Relaxed structures: In0.625Al0.1875Ga0.1875As/In0.5625Al0.4375As0.5P0.5 on InP(001)

Each layer is strained to the substrate's lattice, and an alloy is one quasirandom cell.

A superlattice of the two layers (Al15As36Ga4In29P12), relaxed in r2SCAN:
96
Lattice="8.3226 0 0 0 8.3226 0 0 0 34.9547" pbc="T T T"
In 8.267 0.01 0.712
In 8.284 4.157 0.727
Al 4.202 0.052 0.758
Ga 4.201 4.118 0.764
As 2.173 0.047 2.117
As 2.179 4.123 2.138
As 6.142 4.252 2.257
As 6.132 8.236 2.255
In 6.187 2.083 3.725
Al 6.173 6.244 3.703
In 2.154 6.251 3.652
In 2.159 2.079 3.761
As 8.236 6.244 5.03
As 8.316 2.08 5.202
As 4.251 6.253 5.261
As 4.197 2.082 5.415
Ga 4.195 4.21 6.693
In 8.288 4.215 6.683
Al 4.19 8.286 6.698
In 8.283 8.271 6.689
As 2.184 4.177 8.086
As 2.184 8.311 8.087
As 6.135 4.263 8.2
As 6.127 8.22 8.201
In 2.164 2.084 9.663
In 6.177 2.081 9.665
In 2.146 6.242 9.664
Ga 6.167 6.241 9.665
As 8.221 6.24 11.008
As 0.002 2.081 11.132
As 4.255 6.249 11.229
As 4.181 2.082 11.355
Ga 4.199 4.207 12.644
In 8.284 4.204 12.642
Al 4.19 8.287 12.647
In 8.286 8.278 12.643
As 2.189 4.202 14.04
As 2.189 8.278 14.046
As 6.122 8.21 14.147
As 6.129 4.266 14.157
In 2.179 2.083 15.567
In 6.162 2.072 15.594
Al 6.169 6.246 15.626
In 2.164 6.235 15.679
As 0.012 2.071 17.004
As 8.205 6.243 16.99
As 4.299 6.236 17.246
As 4.166 2.079 17.279
In 8.279 0.004 18.577
In 8.244 4.147 18.554
Al 4.237 4.154 18.624
Al 4.2 8.321 18.609
As 2.159 4.181 19.931
P 6.154 4.056 20.039
As 2.176 8.308 19.987
As 6.137 0.103 20.108
In 2.122 2.11 21.518
Al 6.202 2.159 21.491
In 2.089 6.22 21.545
In 6.221 6.172 21.484
P 8.2 2.101 22.802
P 4.288 2.209 22.932
P 8.299 6.225 22.943
As 4.176 6.127 23.105
In 8.232 0.04 24.327
In 4.238 0.097 24.379
Al 4.198 4.064 24.435
In 8.282 4.119 24.377
P 2.175 4.024 25.72
As 2.066 0.115 25.814
P 6.143 4.137 25.839
P 6.244 0.012 25.93
Al 6.251 2.097 27.142
In 2.144 6.164 27.149
Al 6.198 6.217 27.107
Al 2.072 2.148 27.172
P 8.309 2.126 28.359
As 4.177 2.098 28.538
As 8.208 6.205 28.484
As 4.299 6.222 28.675
Al 4.196 0.045 29.939
In 8.282 0.09 29.892
Al 4.244 4.11 30
In 8.23 4.074 29.989
As 2.171 0.033 31.307
As 2.178 4.13 31.322
As 6.141 0.141 31.426
P 6.125 4.024 31.459
In 2.1 6.244 32.833
In 6.214 6.211 32.798
In 2.148 2.082 32.936
Al 6.181 2.122 32.903
P 8.203 2.091 34.179
P 8.31 6.238 34.222
P 4.291 2.085 34.398
As 4.169 6.247 34.431
